Relaxed structures: MgSe/MgS0.8125Se0.1875 on InP(001)

Each layer is strained to the substrate's lattice, and an alloy is one quasirandom cell.

A superlattice of the two layers (Mg48S20Se28), relaxed in r2SCAN:
96
Lattice="8.3226 0 0 0 8.3226 0 0 0 34.2657" pbc="T T T"
Mg 0 0.005 0.722
Mg 4.161 0.064 0.749
Mg 4.161 4.098 0.749
Mg 0 4.156 0.722
Se 2.073 0.012 2.232
Se 6.25 0.012 2.232
Se 2.073 4.149 2.232
Se 6.25 4.149 2.232
Mg 2.072 2.081 3.745
Mg 6.25 2.081 3.745
Mg 2.082 6.242 3.722
Mg 6.241 6.242 3.723
Se 4.161 2.081 5.237
Se 0 6.242 5.228
Se 4.161 6.242 5.229
Se 0 2.081 5.251
Mg 0 4.167 6.741
Mg 4.161 4.163 6.737
Mg 0 8.317 6.741
Mg 4.161 8.321 6.737
Se 2.082 4.163 8.241
Se 6.241 4.163 8.241
Se 2.082 8.321 8.241
Se 6.241 8.321 8.241
Mg 2.08 2.081 9.742
Mg 6.242 2.081 9.742
Mg 2.08 6.242 9.744
Mg 6.242 6.242 9.744
Se 0 2.081 11.245
Se 4.161 2.081 11.243
Se 0 6.242 11.245
Se 4.161 6.242 11.242
Mg 0 -0.001 12.748
Mg 0 4.162 12.748
Mg 4.161 4.163 12.743
Mg 4.161 8.321 12.743
Se 2.083 4.165 14.246
Se 6.24 4.165 14.246
Se 2.083 8.319 14.246
Se 6.24 8.319 14.246
Mg 2.095 2.081 15.741
Mg 6.227 2.081 15.741
Mg 2.089 6.242 15.753
Mg 6.234 6.242 15.753
Se 0 2.081 17.215
Se 0 6.242 17.248
Se 4.161 2.081 17.253
Se 4.161 6.242 17.26
Mg 0 0.016 18.721
Mg 0 4.145 18.721
Mg 4.161 0.002 18.755
Mg 4.161 4.159 18.755
S 2.07 0.015 20.072
S 6.252 0.015 20.072
S 2.07 4.146 20.072
S 6.252 4.146 20.072
Mg 2.082 2.081 21.429
Mg 6.24 2.081 21.429
Mg 2.024 6.242 21.37
Mg 6.299 6.242 21.37
S 0 2.081 22.75
S 4.161 2.081 22.773
S 0 6.242 22.755
Se 4.161 6.242 22.776
Mg 0 0.005 24.076
Mg 0 4.157 24.076
Mg 4.161 0.061 24.18
Mg 4.161 4.1 24.18
S 2.044 0.011 25.453
S 6.279 0.011 25.453
S 2.044 4.151 25.453
S 6.279 4.151 25.453
Mg 2.008 2.081 26.792
Mg 6.315 2.081 26.792
Mg 2.015 6.242 26.774
Mg 6.307 6.242 26.775
S 0 2.081 28.195
Se 4.161 2.081 28.187
S 0 6.242 28.192
Se 4.161 6.242 28.184
Mg 0 0.007 29.53
Mg 0 4.154 29.53
Mg 4.161 4.163 29.668
Mg 4.161 8.321 29.668
S 2.039 0.012 30.927
S 6.284 0.012 30.927
S 2.039 4.149 30.927
S 6.284 4.149 30.927
Mg 1.995 6.242 32.226
Mg 6.327 6.242 32.226
Mg 2.058 2.081 32.285
Mg 6.264 2.081 32.285
S 0 2.081 33.646
S 4.161 2.081 33.597
Se 4.161 6.242 33.605
S 0 6.242 33.651
